Relaxed structures from a DFT study of Ag substituting for Co at the Σ11 (113)[1-10] symmetric tilt grain boundary in fluorite CoSi2

They can include metastable forms and reference structures, such as a clean host or a free molecule. Learned potentials proposed many of the starting structures, and made any amorphous part.

A periodic cell (AgCo31Si64), relaxed in r2SCAN:
96
Lattice="10.6311 0 0 0 10.6311 0 0 0 10.6311" pbc="T T T"
Si 1.307 1.331 1.328
Si 9.321 1.335 1.332
Si 1.32 3.996 1.33
Si 3.982 4.007 1.328
Si 6.645 4.009 1.332
Si 9.308 3.992 1.326
Si 1.321 6.636 1.326
Si 3.981 6.625 1.332
Si 6.648 6.623 1.327
Si 9.307 6.64 1.331
Si 1.306 9.301 1.333
Si 9.322 9.297 1.327
Si 3.87 1.446 1.444
Si 6.757 1.44 1.44
Si 3.872 9.186 1.44
Si 6.757 9.191 1.443
Co 2.646 0 2.666
Co 7.985 0.001 2.668
Co 5.313 2.67 2.666
Co 10.63 2.664 2.659
Co 2.651 5.316 2.66
Co 7.976 5.316 2.658
Co 5.314 7.963 2.666
Co 10.63 7.969 2.66
Si 1.32 1.334 3.992
Si 3.982 1.331 4.004
Si 6.646 1.336 4.006
Si 9.31 1.332 3.989
Si 1.327 3.986 3.985
Si 3.982 3.996 3.994
Si 6.646 3.993 3.988
Si 9.301 3.992 3.987
Si 1.324 6.646 3.989
Si 3.984 6.635 3.989
Si 6.646 6.639 3.993
Si 9.303 6.639 3.983
Si 1.322 9.297 3.989
Si 3.981 9.301 4.007
Si 6.648 9.296 4.003
Si 9.308 9.302 3.993
Co 5.314 0 5.313
Co 10.63 0 5.312
Co 2.651 2.663 5.313
Co 7.976 2.664 5.313
Co 5.314 5.316 5.313
Co 10.63 5.316 5.313
Co 2.652 7.968 5.313
Co 7.978 7.969 5.312
Si 1.321 1.33 6.632
Si 3.981 1.336 6.623
Si 6.648 1.331 6.619
Si 9.307 1.335 6.636
Si 1.325 3.992 6.642
Si 3.983 3.992 6.633
Si 6.645 3.996 6.637
Si 9.305 3.986 6.637
Si 1.327 6.64 6.638
Si 3.982 6.639 6.638
Si 6.647 6.635 6.632
Si 9.302 6.646 6.641
Si 1.319 9.3 6.636
Si 3.983 9.296 6.619
Si 6.647 9.3 6.622
Si 9.309 9.298 6.633
Co 2.644 0 7.958
Co 7.983 0.001 7.96
Co -0.001 2.663 7.966
Co 5.315 2.669 7.96
Co 2.653 5.316 7.968
Co 7.978 5.316 7.966
Co 5.316 7.962 7.959
Co 10.63 7.968 7.966
Si 3.872 1.441 9.182
Si 6.757 1.445 9.186
Si 3.871 9.191 9.186
Si 6.758 9.186 9.181
Si 1.306 1.335 9.298
Si 9.323 1.33 9.293
Si 1.321 3.992 9.295
Si 3.981 4.009 9.299
Si 6.648 4.007 9.293
Si 9.307 3.995 9.3
Si 1.32 6.64 9.299
Si 3.984 6.623 9.294
Si 6.646 6.625 9.298
Si 9.309 6.636 9.295
Si 1.308 9.296 9.293
Si 9.321 9.301 9.298
Ag 5.314 0 10.629
Co 10.63 0 10.628
Co 2.646 2.668 10.629
Co 7.982 2.668 10.628
Co 5.314 5.316 10.629
Co 10.63 5.316 10.628
Co 2.647 7.963 10.629
Co 7.983 7.964 10.628

A periodic cell (AgCo59Si120), relaxed in r2SCAN with the first 26 atoms held:
180
Lattice="9.3966 6.233 0 -5.638 6.233 0 0 0 24.167" pbc="T T T"
Si -1.751 3.025 0.036
Si 1.753 2.995 0.038
Si 3.632 9.229 0.038
Si 0.128 9.258 0.036
Si -3.774 4.719 1.103
Si 3.744 4.719 1.103
Si 0.012 4.784 1.135
Si 1.891 11.017 1.135
Si -1.89 6.442 1.382
Si 5.627 6.442 1.382
Si 0.009 0.153 1.489
Si 1.889 6.386 1.489
Si 1.903 6.186 22.574
Si 3.783 12.419 22.574
Si -1.891 6.326 22.694
Si 5.626 6.326 22.694
Co -0.003 2.228 22.853
Co 1.876 8.461 22.853
Si -3.765 4.527 23.04
Si 3.752 4.527 23.04
Si -0.001 4.692 23.037
Si 1.878 10.925 23.037
Co -3.831 6.83 24.094
Co 3.687 6.83 24.094
Co 0.06 6.886 24.142
Co 7.578 6.886 24.142
Co -1.873 4.109 2.029
Co 5.644 4.109 2.03
Co 1.87 4.045 2.052
Co 3.749 10.278 2.052
Si 1.881 1.766 2.29
Si -0.002 8.032 2.282
Si 3.762 8 2.284
Si 7.517 8.032 2.285
Si -0.012 3.487 3.283
Si 3.768 3.487 3.268
Si 1.868 9.724 3.285
Si 5.646 9.722 3.27
Co -1.874 7.441 3.449
Co 5.642 7.442 3.449
Co -0.003 1.212 3.481
Co 1.877 7.448 3.476
Si -1.881 5.2 4.05
Si 1.877 5.193 4.043
Si 5.642 5.2 4.048
Si 3.758 11.426 4.043
Si -3.752 6.883 4.726
Si -0.004 6.89 4.737
Si 3.763 6.879 4.718
Si 7.51 6.891 4.739
Co -3.759 4.627 5.244
Co -0.004 4.633 5.249
Co 3.761 4.627 5.239
Co 1.879 10.868 5.253
Si -0.005 2.329 5.548
Si -1.877 8.555 5.541
Si 1.877 8.563 5.544
Si 5.643 8.555 5.54
Si 1.879 4.048 6.416
Si -1.883 4.06 6.431
Si 5.636 4.06 6.429
Si 3.759 10.294 6.425
Co 1.876 1.75 6.73
Co 3.761 7.985 6.721
Co -0.001 8 6.754
Co 7.516 7.998 6.757
Si -3.771 5.738 7.237
Si -0.001 5.744 7.226
Si 3.762 5.74 7.223
Si 7.528 5.741 7.24
Si 0 1.194 7.944
Si -1.881 7.428 7.938
Si 1.885 7.438 7.932
Si 5.631 7.426 7.949
Co -1.887 5.191 8.489
Co 1.882 5.175 8.475
Co 5.641 5.184 8.489
Co 3.757 11.412 8.505
Si -1.899 2.898 8.729
Si 1.885 2.872 8.695
Si 0.01 9.125 8.73
Si 3.766 9.095 8.668
Si -0.039 4.6 9.603
Si 3.801 4.573 9.623
Si -3.683 4.598 9.685
Si 1.807 10.846 9.666
Co 0.003 2.339 9.991
Co -1.875 8.514 9.986
Co 5.601 8.522 10.005
Co 1.916 8.563 10.006
Si 1.88 6.3 10.394
Si -0.032 0.06 10.493
Si 5.645 6.14 10.58
Si -1.871 6.15 10.582
Co 3.756 10.25 10.762
Si 1.888 1.497 10.899
Si 0.022 7.891 10.937
Si 7.489 7.905 10.932
Si 3.768 7.769 10.961
Ag 1.868 4.023 11.527
Co 7.609 5.695 12.022
Si 4.134 3.22 12.142
Si -0.387 3.259 12.145
Co -3.844 5.614 12.052
Co 3.871 5.595 12.104
Co -0.082 5.7 12.054
Si 2.035 9.493 12.126
Si 5.49 9.47 12.121
Si 1.865 1.547 13.179
Si 0.015 7.735 13.219
Si 3.764 7.698 13.225
Si 7.513 7.748 13.213
Si -1.92 6.077 13.511
Si 5.673 6.052 13.531
Si 1.892 6.08 13.583
Si 3.766 12.357 13.582
Co -1.874 8.387 14.146
Co 1.893 8.42 14.129
Co 5.633 8.399 14.128
Co -0.015 2.21 14.156
Si -3.758 4.468 14.374
Si -0.014 4.491 14.414
Si 3.772 4.452 14.416
Si 1.884 10.708 14.389
Si -1.902 2.77 15.388
Si 1.884 2.765 15.37
Si 0.011 8.99 15.385
Si 3.768 8.994 15.382
Co 1.883 5.042 15.581
Co 5.65 5.036 15.572
Co -1.894 5.051 15.563
Co 3.762 11.275 15.569
Si -0.002 1.061 16.142
Si 1.884 7.293 16.145
Si 5.636 7.287 16.145
Si -1.878 7.29 16.155
Si -3.761 5.596 16.845
Si -0.006 5.605 16.821
Si 3.768 5.594 16.843
Si 7.523 5.606 16.826
Co 1.879 1.619 17.348
Co 0.004 7.853 17.353
Co 3.761 7.852 17.352
Co 7.514 7.854 17.35
Si -1.888 3.93 17.648
Si 1.883 3.922 17.647
Si 3.765 10.156 17.646
Si 5.637 3.925 17.653
Si -0.001 2.196 18.521
Si -1.877 8.422 18.532
Si 1.883 8.427 18.526
Si 5.64 8.421 18.536
Co 0 4.504 18.819
Co 1.884 10.736 18.822
Co -3.759 4.487 18.861
Co 3.76 4.486 18.86
Si -3.766 6.744 19.34
Si 0.008 6.745 19.344
Si 3.753 6.742 19.342
Si 7.524 6.746 19.342
Si -1.873 5.056 20.047
Si 1.875 5.056 20.043
Si 5.646 5.056 20.046
Si 3.755 11.289 20.046
Co 0.001 1.072 20.594
Co -1.878 7.293 20.594
Co 1.881 7.303 20.596
Co 5.64 7.292 20.596
Si 3.764 3.348 20.83
Si -0.007 3.388 20.764
Si 1.874 9.62 20.767
Si 5.643 9.582 20.83
Si 1.952 1.624 21.77
Si -0.08 7.879 21.786
Si 3.831 7.858 21.77
Si 7.437 7.879 21.788
Co 1.85 3.909 22.084
Co -1.855 3.96 22.098
Co 5.663 3.96 22.098
Co 3.729 10.141 22.085

A periodic cell (AgCo59Si120), relaxed in r2SCAN with the first 26 atoms held:
180
Lattice="9.3966 6.233 0 -5.638 6.233 0 0 0 24.167" pbc="T T T"
Si -1.751 3.025 0.036
Si 1.753 2.995 0.038
Si 3.632 9.229 0.038
Si 0.128 9.258 0.036
Si -3.774 4.719 1.103
Si 3.744 4.719 1.103
Si 0.012 4.784 1.135
Si 1.891 11.017 1.135
Si -1.89 6.442 1.382
Si 5.627 6.442 1.382
Si 0.009 0.153 1.489
Si 1.889 6.386 1.489
Si 1.903 6.186 22.574
Si 3.783 12.419 22.574
Si -1.891 6.326 22.694
Si 5.626 6.326 22.694
Co -0.003 2.228 22.853
Co 1.876 8.461 22.853
Si -3.765 4.527 23.04
Si 3.752 4.527 23.04
Si -0.001 4.692 23.037
Si 1.878 10.925 23.037
Co -3.831 6.83 24.094
Co 3.687 6.83 24.094
Co 0.06 6.886 24.142
Co 7.578 6.886 24.142
Co 1.869 4.044 2.048
Co -1.873 4.11 2.027
Co 5.645 4.11 2.026
Co 3.75 10.282 2.055
Si 1.881 1.764 2.277
Si -0.003 8.034 2.277
Si 3.764 8.004 2.281
Si 7.519 8.033 2.278
Si -0.015 3.485 3.277
Si 3.771 3.487 3.258
Si 1.868 9.739 3.285
Si 5.649 9.731 3.275
Co -1.88 7.444 3.448
Co 5.649 7.45 3.446
Co 0.001 1.215 3.477
Co 1.876 7.455 3.478
Si -1.879 5.202 4.04
Si 1.876 5.205 4.018
Si 5.644 5.208 4.037
Si 3.762 11.428 4.05
Si -3.755 6.876 4.716
Si -0.009 6.899 4.719
Si 3.771 6.899 4.697
Si 7.514 6.898 4.737
Co -0.008 4.627 5.243
Co 3.762 4.633 5.225
Co -3.746 4.638 5.258
Co 1.876 10.888 5.265
Si -0.014 2.309 5.548
Si -1.88 8.555 5.523
Si 1.88 8.589 5.517
Si 5.667 8.568 5.533
Si 1.88 3.96 6.287
Si -1.887 4.042 6.446
Si 5.64 4.072 6.434
Si 3.764 10.321 6.429
Co 1.881 1.726 6.734
Co -0.018 8.035 6.74
Co 3.784 8.03 6.699
Co 7.519 7.986 6.774
Si -0.129 5.805 7.126
Si 3.904 5.818 7.109
Si -3.751 5.713 7.274
Si 7.51 5.725 7.278
Si 1.89 7.632 7.861
Si -0.01 1.163 7.96
Si -1.88 7.423 7.965
Si 5.647 7.439 7.971
Co -1.825 5.18 8.544
Co 5.586 5.176 8.548
Ag 1.903 5.261 8.485
Co 3.756 11.396 8.523
Si 1.881 2.693 8.725
Si 3.791 9.094 8.691
Si -1.874 2.877 8.75
Si -0.027 9.112 8.754
Si -3.683 4.595 9.696
Si 1.806 10.811 9.682
Si -0.216 4.542 9.939
Co 0.023 2.293 10.03
Si 3.996 4.509 9.971
Co 1.901 8.471 10.006
Co 5.63 8.511 10.027
Co -1.906 8.46 10.055
Si 9.366 6.257 10.52
Co 1.884 4.009 10.711
Si -1.909 6.141 10.681
Si 5.689 6.163 10.654
Co 3.753 10.217 10.78
Si 1.869 6.272 10.858
Si 1.86 1.534 11.011
Si 3.786 7.784 10.979
Si -0.003 7.907 10.987
Si 7.525 7.921 10.984
Co 7.588 5.636 12.032
Co -3.838 5.588 12.081
Co 0.02 5.603 12.114
Co 3.732 5.555 12.135
Si 2.005 9.473 12.136
Si 5.514 9.455 12.14
Si 0.115 3.207 12.161
Si 3.618 3.182 12.164
Si 3.755 7.701 13.244
Si -0.001 7.769 13.221
Si 7.533 7.755 13.214
Si 1.857 1.451 13.266
Si -1.889 6.036 13.526
Si 5.662 6.039 13.52
Si 1.87 6.103 13.635
Si 3.739 12.319 13.603
Co 5.635 8.372 14.138
Co 0.004 2.191 14.174
Co -1.895 8.367 14.152
Co 1.887 8.425 14.153
Si -3.763 4.441 14.402
Si 3.757 4.443 14.412
Si -0.006 4.473 14.409
Si 1.876 10.702 14.401
Si -1.892 2.757 15.385
Si 1.883 2.759 15.404
Si -0.009 8.99 15.384
Si 3.768 8.987 15.394
Co -1.892 5.033 15.573
Co 1.88 5.031 15.604
Co 5.636 5.032 15.571
Co 3.759 11.262 15.593
Si 0 1.047 16.164
Si -1.884 7.274 16.169
Si 1.88 7.287 16.158
Si 5.635 7.276 16.158
Si -0.009 5.599 16.83
Si 7.511 5.597 16.83
Si -3.759 5.587 16.856
Si 3.765 5.588 16.853
Co 1.879 1.61 17.368
Co -0.002 7.85 17.353
Co 3.761 7.844 17.362
Co 7.514 7.847 17.355
Si -1.888 3.918 17.656
Si 1.883 3.913 17.665
Si 5.632 3.92 17.656
Si 3.762 10.147 17.659
Si -0.004 2.19 18.531
Si -1.877 8.417 18.543
Si 1.878 8.423 18.529
Si 5.64 8.416 18.541
Co -0.003 4.499 18.827
Co 1.879 10.731 18.827
Co -3.759 4.479 18.869
Co 3.76 4.481 18.867
Si 0.006 6.741 19.346
Si 3.751 6.737 19.349
Si 7.523 6.74 19.346
Si -3.767 6.735 19.352
Si 1.873 5.053 20.047
Si 3.753 11.286 20.048
Si -1.874 5.053 20.053
Si 5.644 5.053 20.052
Co -0.001 1.067 20.598
Co -1.877 7.289 20.599
Co 1.879 7.3 20.598
Co 5.64 7.289 20.6
Si 3.764 3.344 20.835
Si -0.008 3.383 20.77
Si 1.872 9.616 20.77
Si 5.643 9.576 20.836
Si 1.951 1.623 21.772
Si -0.079 7.877 21.789
Si 3.829 7.856 21.77
Si 7.437 7.877 21.791
Co 1.85 3.907 22.086
Co -1.855 3.958 22.101
Co 5.662 3.958 22.101
Co 3.729 10.139 22.087

A periodic cell (AgCo59Si120), relaxed in r2SCAN with the first 26 atoms held:
180
Lattice="9.3966 6.233 0 -5.638 6.233 0 0 0 24.167" pbc="T T T"
Si -1.751 3.025 0.036
Si 1.753 2.995 0.038
Si 3.632 9.229 0.038
Si 0.128 9.258 0.036
Si -3.774 4.719 1.103
Si 3.744 4.719 1.103
Si 0.012 4.784 1.135
Si 1.891 11.017 1.135
Si -1.89 6.442 1.382
Si 5.627 6.442 1.382
Si 0.009 0.153 1.489
Si 1.889 6.386 1.489
Si 1.903 6.186 22.574
Si 3.783 12.419 22.574
Si -1.891 6.326 22.694
Si 5.626 6.326 22.694
Co -0.003 2.228 22.853
Co 1.876 8.461 22.853
Si -3.765 4.527 23.04
Si 3.752 4.527 23.04
Si -0.001 4.692 23.037
Si 1.878 10.925 23.037
Co -3.831 6.83 24.094
Co 3.687 6.83 24.094
Co 0.06 6.886 24.142
Co 7.578 6.886 24.142
Co 1.87 4.044 2.05
Co -1.873 4.108 2.026
Co 5.644 4.108 2.027
Co 3.749 10.277 2.05
Si 1.883 1.766 2.282
Si 0 8.032 2.279
Si 3.763 7.999 2.282
Si 7.516 8.032 2.28
Si -0.012 3.488 3.28
Si 3.769 3.487 3.265
Si 1.868 9.722 3.281
Si 5.648 9.72 3.265
Co -1.874 7.442 3.443
Co 5.644 7.442 3.445
Co -0.003 1.213 3.475
Co 1.878 7.447 3.475
Si -1.876 5.2 4.043
Si 1.879 5.193 4.038
Si 5.641 5.2 4.044
Si 3.758 11.426 4.038
Si -3.752 6.877 4.707
Si -0.005 6.889 4.729
Si 3.766 6.878 4.71
Si 7.512 6.89 4.733
Co -3.756 4.627 5.234
Co -0.002 4.634 5.245
Co 3.762 4.628 5.236
Co 1.879 10.868 5.248
Si -0.005 2.329 5.54
Si -1.873 8.554 5.531
Si 1.878 8.562 5.54
Si 5.647 8.555 5.533
Si -1.881 4.059 6.422
Si 1.881 4.052 6.408
Si 5.637 4.058 6.42
Si 3.762 10.286 6.409
Co 1.88 1.744 6.704
Co 0 7.995 6.743
Co 3.763 7.978 6.708
Co 7.517 7.996 6.751
Si -3.761 5.735 7.224
Si 0.008 5.739 7.23
Si 3.754 5.735 7.225
Si 7.53 5.74 7.232
Si 0.007 1.19 7.93
Si -1.885 7.418 7.924
Si 1.887 7.42 7.921
Si 5.634 7.423 7.934
Co -1.88 5.183 8.482
Co 1.88 5.173 8.476
Co 5.638 5.182 8.481
Co 3.768 11.408 8.479
Si 1.886 2.857 8.647
Si -1.882 2.895 8.72
Si -0.004 9.128 8.71
Si 3.774 9.091 8.651
Si -0.069 4.618 9.649
Si 1.82 10.847 9.637
Si -3.675 4.595 9.669
Si 3.834 4.591 9.657
Co 0.034 2.336 9.975
Co -1.903 8.505 9.974
Co 5.617 8.511 9.997
Co 1.91 8.561 9.961
Si -0.012 0.06 10.451
Si 5.658 6.173 10.534
Si 1.861 6.285 10.452
Si -1.869 6.141 10.582
Co 1.88 4.008 10.733
Co 3.773 10.246 10.736
Si 1.883 1.545 10.925
Si 3.755 7.79 10.933
Si 0.008 7.93 10.906
Si 7.536 7.962 10.935
Co -3.805 5.585 12.044
Co 3.672 5.571 12.008
Co 7.625 5.641 11.957
Co 0.069 5.655 11.983
Si 3.634 3.181 12.055
Si 0.133 3.26 12.098
Si 2.013 9.446 12.057
Si 5.513 9.451 12.102
Si 0.004 7.765 13.132
Si 1.879 1.465 13.189
Si 5.662 6.037 13.184
Si 3.733 7.677 13.2
Si 7.546 7.767 13.166
Si -1.87 6.027 13.445
Si 1.839 6.11 13.54
Si 3.787 12.354 13.537
Co 0.021 2.205 14.114
Co 5.626 8.323 14.099
Co -1.881 8.37 14.093
Co 1.874 8.445 14.112
Si 3.612 4.422 14.196
Si 2.016 10.718 14.177
Si -3.756 4.43 14.355
Si -0.006 4.479 14.366
Si -1.87 2.765 15.342
Si 1.895 2.754 15.368
Si -0.021 8.821 15.366
Si 3.753 9.002 15.359
Co -1.89 5.033 15.52
Ag 5.629 5.086 15.492
Co 3.756 11.283 15.544
Co 1.892 5.046 15.55
Si 0.02 1.085 16.122
Si -1.898 7.261 16.133
Si 1.881 7.3 16.13
Si 5.642 7.475 16.216
Si -3.755 5.592 16.821
Si -0.01 5.58 16.798
Si 3.64 5.649 16.949
Si 7.643 5.673 16.916
Co 1.885 1.618 17.343
Co -0.007 7.814 17.354
Co 3.75 7.88 17.363
Co 7.533 7.893 17.352
Si 1.872 3.91 17.641
Si -1.883 3.951 17.634
Si 3.768 10.166 17.643
Si 5.626 3.832 17.761
Si 0.014 2.2 18.529
Si -1.888 8.399 18.543
Si 1.873 8.42 18.539
Si 5.644 8.446 18.562
Co 0.002 4.507 18.814
Co 1.874 10.738 18.821
Co -3.76 4.502 18.85
Co 3.756 4.478 18.866
Si -3.766 6.75 19.343
Si 0.004 6.737 19.359
Si 3.749 6.75 19.358
Si 7.527 6.758 19.351
Si -1.873 5.058 20.045
Si 3.753 11.293 20.047
Si 1.872 5.056 20.051
Si 5.643 5.067 20.07
Co 0 1.074 20.596
Co -1.878 7.291 20.603
Co 1.878 7.303 20.599
Co 5.64 7.299 20.595
Si 3.761 3.343 20.838
Si -0.009 3.39 20.764
Si 1.875 9.621 20.77
Si 5.643 9.594 20.831
Si 1.951 1.623 21.773
Si -0.081 7.877 21.794
Si 3.831 7.86 21.776
Si 7.437 7.882 21.791
Co 1.849 3.907 22.085
Co -1.855 3.962 22.096
Co 5.662 3.958 22.1
Co 3.729 10.144 22.083

A periodic cell (AgCo59Si120), relaxed in r2SCAN with the first 26 atoms held:
180
Lattice="9.3966 6.233 0 -5.638 6.233 0 0 0 24.167" pbc="T T T"
Si -1.751 3.025 0.036
Si 1.753 2.995 0.038
Si 3.632 9.229 0.038
Si 0.128 9.258 0.036
Si -3.774 4.719 1.103
Si 3.744 4.719 1.103
Si 0.012 4.784 1.135
Si 1.891 11.017 1.135
Si -1.89 6.442 1.382
Si 5.627 6.442 1.382
Si 0.009 0.153 1.489
Si 1.889 6.386 1.489
Si 1.903 6.186 22.574
Si 3.783 12.419 22.574
Si -1.891 6.326 22.694
Si 5.626 6.326 22.694
Co -0.003 2.228 22.853
Co 1.876 8.461 22.853
Si -3.765 4.527 23.04
Si 3.752 4.527 23.04
Si -0.001 4.692 23.037
Si 1.878 10.925 23.037
Co -3.831 6.83 24.094
Co 3.687 6.83 24.094
Co 0.06 6.886 24.142
Co 7.578 6.886 24.142
Co -1.873 4.109 2.026
Co 5.644 4.108 2.027
Co 3.749 10.277 2.05
Co 1.87 4.045 2.05
Si 1.881 1.766 2.283
Si -0.001 8.032 2.28
Si 3.76 7.999 2.283
Si 7.514 8.032 2.279
Si -0.013 3.489 3.28
Si 3.768 3.488 3.266
Si 1.866 9.722 3.281
Si 5.647 9.72 3.265
Co -1.875 7.443 3.444
Co 5.641 7.442 3.445
Co -0.005 1.214 3.474
Co 1.876 7.447 3.476
Si -1.881 5.201 4.043
Si 1.876 5.194 4.039
Si 5.638 5.2 4.045
Si 3.754 11.427 4.038
Si -3.755 6.878 4.706
Si -0.007 6.891 4.732
Si 3.764 6.88 4.713
Si 7.509 6.89 4.731
Co -3.762 4.628 5.234
Co -0.006 4.636 5.245
Co 3.758 4.63 5.238
Co 1.875 10.868 5.247
Si -0.01 2.33 5.539
Si -1.876 8.556 5.533
Si 1.874 8.563 5.542
Si 5.639 8.555 5.535
Si -1.887 4.058 6.419
Si 1.877 4.054 6.407
Si 5.634 4.062 6.423
Si 3.756 10.286 6.412
Co 1.875 1.745 6.702
Co -0.003 7.999 6.749
Co 3.757 7.98 6.714
Co 7.511 7.995 6.747
Si -3.774 5.736 7.223
Si 0.002 5.743 7.229
Si 3.752 5.737 7.229
Si 7.522 5.74 7.231
Si 0 1.187 7.921
Si -1.89 7.422 7.924
Si 1.881 7.427 7.932
Si 5.629 7.425 7.941
Co -1.892 5.186 8.471
Co 1.875 5.177 8.476
Co 5.639 5.188 8.483
Co 3.753 11.405 8.485
Si 1.88 2.862 8.643
Si -1.892 2.898 8.716
Si -0.005 9.132 8.719
Si 3.762 9.092 8.66
Si -0.076 4.616 9.63
Si -3.688 4.599 9.667
Si 3.833 4.601 9.655
Si 1.807 10.846 9.656
Co 0.023 2.33 9.959
Co -1.912 8.516 9.972
Co 5.614 8.525 9.995
Co 1.905 8.565 9.988
Si 1.854 6.296 10.446
Si -0.035 0.057 10.455
Si -1.883 6.154 10.556
Si 5.659 6.159 10.572
Co 1.875 4.022 10.737
Co 3.758 10.254 10.752
Si 1.872 1.537 10.897
Si 3.764 7.787 10.934
Si -0.008 7.948 10.928
Si 7.523 7.949 10.934
Co 0.018 5.645 11.95
Co -3.838 5.603 12.037
Co 3.741 5.58 12.008
Co 7.599 5.655 12.002
Si 0.119 3.22 12.058
Si 3.619 3.191 12.056
Si 2.013 9.487 12.106
Si 5.507 9.467 12.101
Si 1.848 1.476 13.158
Si 3.765 7.698 13.199
Si -0.004 7.765 13.16
Si 7.547 7.771 13.166
Si 1.86 6.103 13.299
Si -1.921 6.061 13.422
Si 5.696 6.063 13.434
Si 3.745 12.328 13.561
Co 0.019 2.225 14.12
Co -1.902 8.375 14.088
Co 1.885 8.394 14.117
Co 5.643 8.376 14.097
Si 3.922 4.434 14.166
Si -0.146 4.493 14.159
Si -3.762 4.449 14.364
Si 1.883 10.692 14.369
Si -0.022 8.998 15.347
Si 1.886 2.577 15.387
Si -1.882 2.76 15.356
Si 3.785 8.998 15.357
Co -1.871 5.051 15.515
Ag 1.897 5.057 15.524
Co 5.629 5.051 15.521
Co 3.758 11.267 15.552
Si -0.013 1.039 16.128
Si -1.881 7.289 16.133
Si 5.655 7.309 16.127
Si 1.883 7.475 16.199
Si -3.753 5.566 16.82
Si 7.512 5.602 16.801
Si -0.131 5.658 16.913
Si 3.901 5.655 16.945
Co -0.011 7.882 17.348
Co 7.52 7.855 17.333
Co 1.881 1.566 17.37
Co 3.774 7.877 17.359
Si -1.894 3.914 17.634
Si 5.647 3.93 17.642
Si 3.766 10.173 17.64
Si 1.888 3.816 17.764
Si -0.008 2.17 18.529
Si 1.883 8.448 18.548
Si 5.654 8.423 18.54
Si -1.877 8.409 18.551
Co 0.001 4.493 18.817
Co 1.881 10.751 18.813
Co -3.751 4.484 18.852
Co 3.761 4.483 18.864
Si 7.526 6.753 19.34
Si -3.767 6.727 19.366
Si 0.006 6.749 19.35
Si 3.756 6.753 19.358
Si 3.756 11.289 20.041
Si -1.869 5.053 20.052
Si 1.874 5.065 20.06
Si 5.647 5.06 20.054
Co -0.001 1.07 20.602
Co -1.875 7.29 20.601
Co 1.879 7.308 20.593
Co 5.642 7.295 20.598
Si 3.768 3.345 20.837
Si -0.009 3.383 20.768
Si 1.873 9.632 20.767
Si 5.644 9.584 20.829
Si 1.952 1.624 21.774
Si -0.079 7.879 21.794
Si 3.832 7.86 21.774
Si 7.437 7.879 21.792
Co 1.85 3.908 22.083
Co -1.854 3.96 22.098
Co 5.663 3.961 22.099
Co 3.729 10.143 22.082
